Relaxed structures from a DFT study of one H2S molecule on free-standing monolayer h-BN with a triangular nine-atom hole (six B and three N) whose 9 rim atoms each carry one H

They can include metastable forms, forms that only their symmetry keeps from distorting, and reference structures, such as a clean host or a free molecule. Many lattices were held, and may come from another functional. Learned potentials proposed many of the starting structures, and made any amorphous part.

A sheet (42 B, 11 H, 45 N and 1 S atoms), relaxed in r2SCAN+rVV10:
99
Lattice="14.9898 8.6544 0 -14.9898 8.6544 0 0 0 14" pbc="T T F"
H -11.889 9.815 5.24
H -13.203 7.624 5.295
N -12.36 7.142 5.572
N -11.088 9.323 5.606
B -11.144 7.896 5.728
H 0.459 14.141 5.739
B 2.556 14.394 5.888
B -9.952 10.096 6.041
N 1.323 13.671 5.969
N -9.941 7.194 6.1
N 3.784 13.696 6.187
B -9.956 5.759 6.256
B -8.711 7.928 6.277
N -8.72 9.374 6.264
N -10.002 11.532 6.266
B 1.252 12.283 6.347
B 6.235 3.605 6.421
B -7.488 10.101 6.447
N 2.503 11.559 6.43
B 3.762 12.266 6.381
H -2.504 1.961 6.462
B 3.748 3.613 6.451
N -8.726 5.047 6.492
N 6.232 5.047 6.527
N 3.742 5.061 6.466
B 2.493 5.79 6.533
B 4.988 5.779 6.503
N -7.479 7.211 6.49
N 2.492 7.235 6.543
B 3.742 7.95 6.547
B 2.498 10.12 6.525
N -7.501 11.543 6.482
N 5.004 11.547 6.533
N -2.5 2.955 6.628
B 1.243 3.637 6.64
N 1.243 5.08 6.584
B -7.479 5.769 6.573
B -0.003 5.803 6.638
N -0.003 7.245 6.631
N 4.988 7.222 6.554
B -6.238 7.94 6.592
B 1.245 7.965 6.579
N -6.244 9.383 6.571
N 1.243 9.41 6.561
N 3.744 9.393 6.554
B -0.002 10.143 6.62
B 4.996 10.107 6.591
N -0.001 11.598 6.617
B 6.256 12.263 6.6
H -0.003 1.932 6.702
N -0.003 2.942 6.66
N 2.495 2.953 6.656
B -1.25 3.638 6.654
N -6.239 5.049 6.736
N -1.248 5.082 6.696
B -2.499 5.792 6.737
B 7.475 5.768 6.684
N -4.994 7.224 6.705
N -2.497 7.237 6.716
B 6.234 7.939 6.665
B -3.747 7.952 6.708
B -1.25 7.966 6.676
N -3.749 9.394 6.694
N -1.248 9.411 6.683
N 6.238 9.382 6.684
B -5 10.109 6.659
B -2.503 10.123 6.716
N -5.009 11.549 6.714
B -6.26 12.265 6.652
H 2.498 1.954 6.784
B -6.24 3.605 6.84
B -3.754 3.614 6.821
N 8.72 5.047 6.757
N -3.748 5.063 6.808
B -4.994 5.781 6.763
N 7.473 7.211 6.766
B 7.484 10.1 6.809
N 7.495 11.544 6.775
N -2.507 11.561 6.803
B -3.765 12.27 6.857
B -1.256 12.286 6.884
B 9.954 5.762 6.984
B 8.708 7.928 6.975
N 8.714 9.374 6.99
N 9.995 11.534 6.997
N -3.787 13.698 7.044
N 9.937 7.194 7.141
B 9.948 10.095 7.215
N -1.325 13.673 7.254
B -2.556 14.405 7.327
B 11.15 7.897 7.495
H -0.465 14.144 7.493
N 12.365 7.149 7.633
H -13.159 7.977 7.639
N 11.083 9.322 7.641
H 13.221 7.644 7.842
H 11.89 9.81 7.997
S -14.136 8.349 8.489
H 1.427 0.876 8.76

A sheet (42 B, 11 H, 45 N and 1 S atoms), relaxed in r2SCAN+rVV10:
99
Lattice="14.9898 8.6544 0 -14.9898 8.6544 0 0 0 14" pbc="T T F"
H -11.888 9.814 5.265
H 1.783 16.277 5.334
N -12.362 7.142 5.613
N -11.09 9.323 5.639
B -11.147 7.897 5.768
H 0.456 14.142 5.784
B 2.553 14.395 5.937
N 1.319 13.673 6.018
N -9.945 7.195 6.145
B -9.955 10.098 6.076
N 3.78 13.698 6.241
N 4.984 2.88 6.3
B -9.961 5.762 6.307
B -8.715 7.93 6.32
N -8.724 9.376 6.304
B 1.248 12.285 6.4
B 3.757 12.269 6.438
H -2.511 1.964 6.495
B 3.744 3.615 6.483
B 6.231 3.607 6.46
N -8.73 5.05 6.545
N 3.737 5.063 6.504
B 4.984 5.782 6.547
N -7.483 7.214 6.536
B -7.492 10.103 6.489
N -7.505 11.546 6.524
N 2.499 11.562 6.487
N 6.228 5.05 6.57
N 1.238 5.082 6.62
B -7.484 5.771 6.622
B 2.489 5.793 6.574
N 2.487 7.237 6.592
N 4.984 7.225 6.605
B -6.243 7.943 6.638
B 1.24 7.967 6.629
B 3.737 7.952 6.6
N -6.248 9.386 6.615
N 1.239 9.413 6.616
N 3.74 9.395 6.611
B 2.494 10.123 6.582
B 4.991 10.11 6.649
N 4.999 11.55 6.591
H -0.011 1.933 6.708
N -0.009 2.944 6.682
N -2.506 2.957 6.662
N 2.49 2.955 6.679
B -1.256 3.64 6.685
B 1.238 3.639 6.667
N -1.253 5.084 6.735
B -0.008 5.805 6.678
B 7.47 5.771 6.731
N -0.007 7.247 6.677
B 6.229 7.942 6.718
B -1.254 7.968 6.725
N -3.753 9.397 6.742
N -1.252 9.413 6.734
N 6.233 9.385 6.741
B -5.005 10.112 6.706
B -0.007 10.146 6.673
N -0.006 11.6 6.667
B -6.265 12.267 6.697
B 6.251 12.266 6.657
H 2.494 1.955 6.802
N 8.716 5.05 6.804
N -6.244 5.052 6.785
B -4.998 5.783 6.81
B -2.504 5.794 6.781
N -4.998 7.226 6.752
N -2.502 7.239 6.763
N 7.468 7.213 6.817
B -3.752 7.954 6.755
B -2.507 10.125 6.766
N 7.49 11.547 6.831
N -5.014 11.551 6.761
B -6.245 3.607 6.892
B -3.759 3.616 6.863
N -3.752 5.066 6.853
B 7.479 10.103 6.864
N -2.512 11.563 6.853
B -3.77 12.273 6.905
B -1.261 12.289 6.933
B 9.95 5.764 7.032
B 8.704 7.93 7.025
N 8.709 9.376 7.042
N 9.991 11.536 7.044
N -3.792 13.701 7.092
N 9.933 7.197 7.189
B 9.944 10.097 7.262
N -1.329 13.676 7.298
B -2.561 14.408 7.371
B 11.147 7.9 7.539
H -0.47 14.15 7.532
N 12.363 7.153 7.674
H -13.154 8.034 7.685
N 11.081 9.325 7.684
H 13.221 7.647 7.878
H 11.889 9.813 8.036
S -14.125 8.348 8.565
H 1.312 0.947 8.735

A sheet (42 B, 11 H, 45 N and 1 S atoms), relaxed in r2SCAN+rVV10:
99
Lattice="14.9898 8.6544 0 -14.9898 8.6544 0 0 0 14" pbc="T T F"
H 13.488 9.459 5.205
S 14.14 8.361 5.615
H -11.885 9.811 6.035
H -13.215 7.644 6.181
N -12.361 7.15 6.398
H 13.142 7.967 6.428
N -11.079 9.323 6.394
B -11.147 7.898 6.541
H 0.466 14.145 6.536
B 2.558 14.406 6.707
B -9.947 10.096 6.825
N 1.326 13.675 6.779
N -9.936 7.196 6.901
N -9.995 11.535 7.043
N 3.788 13.7 6.995
B -9.953 5.763 7.059
B -8.708 7.929 7.071
N -8.713 9.375 7.055
H -2.495 1.956 7.244
B 3.753 3.616 7.213
B 6.24 3.606 7.204
N 3.748 5.065 7.227
B -7.484 10.101 7.238
N 2.507 11.563 7.235
B 1.257 12.289 7.151
B 3.766 12.272 7.183
H -0.001 1.935 7.309
N -8.72 5.049 7.289
N 1.248 5.084 7.335
N 6.239 5.051 7.309
B 2.499 5.794 7.296
B 4.994 5.782 7.278
N -7.473 7.212 7.282
N 2.497 7.239 7.318
N 4.994 7.226 7.336
B 3.747 7.954 7.33
N 3.749 9.396 7.345
B 2.503 10.125 7.32
N -7.495 11.545 7.272
N 5.009 11.551 7.33
N 0.002 2.945 7.363
N -2.496 2.955 7.376
N 2.499 2.957 7.4
B -1.243 3.639 7.388
B 1.248 3.64 7.373
N -1.243 5.082 7.449
B -7.474 5.77 7.363
B 0.003 5.805 7.394
N 0.002 7.248 7.401
B -6.234 7.941 7.383
B 1.25 7.968 7.356
N -6.238 9.384 7.364
N 1.248 9.414 7.351
B 0.002 10.146 7.414
B 5 10.111 7.384
N 0.001 11.601 7.418
B -6.256 12.265 7.448
B 6.261 12.266 7.394
N -6.232 5.049 7.519
B -4.988 5.781 7.542
B -2.493 5.792 7.504
B 7.479 5.77 7.475
N -4.988 7.224 7.492
N -2.492 7.237 7.496
B 6.238 7.942 7.453
B -3.742 7.952 7.495
B -1.245 7.967 7.457
N -3.744 9.395 7.489
N -1.243 9.413 7.474
N 6.244 9.385 7.475
B -4.996 10.109 7.455
B -2.498 10.122 7.514
N -5.004 11.549 7.513
H 2.502 1.963 7.565
B -6.234 3.606 7.624
B -3.748 3.614 7.587
N 8.725 5.049 7.556
N -3.741 5.062 7.575
N 7.478 7.213 7.557
B 7.488 10.103 7.6
N 7.501 11.545 7.565
N -2.503 11.561 7.611
B -3.762 12.268 7.664
B -1.252 12.285 7.691
N -4.987 2.879 7.776
B 9.956 5.76 7.794
B 8.711 7.93 7.772
N 8.72 9.375 7.784
N 9.941 7.195 7.95
N -3.785 13.697 7.861
B 9.953 10.098 8.003
N -1.322 13.673 8.073
B -2.556 14.394 8.16
B 11.144 7.898 8.321
H -0.458 14.143 8.3
N 11.089 9.325 8.437
N 12.359 7.142 8.48
H 13.202 7.625 8.757
H 11.893 9.818 8.795
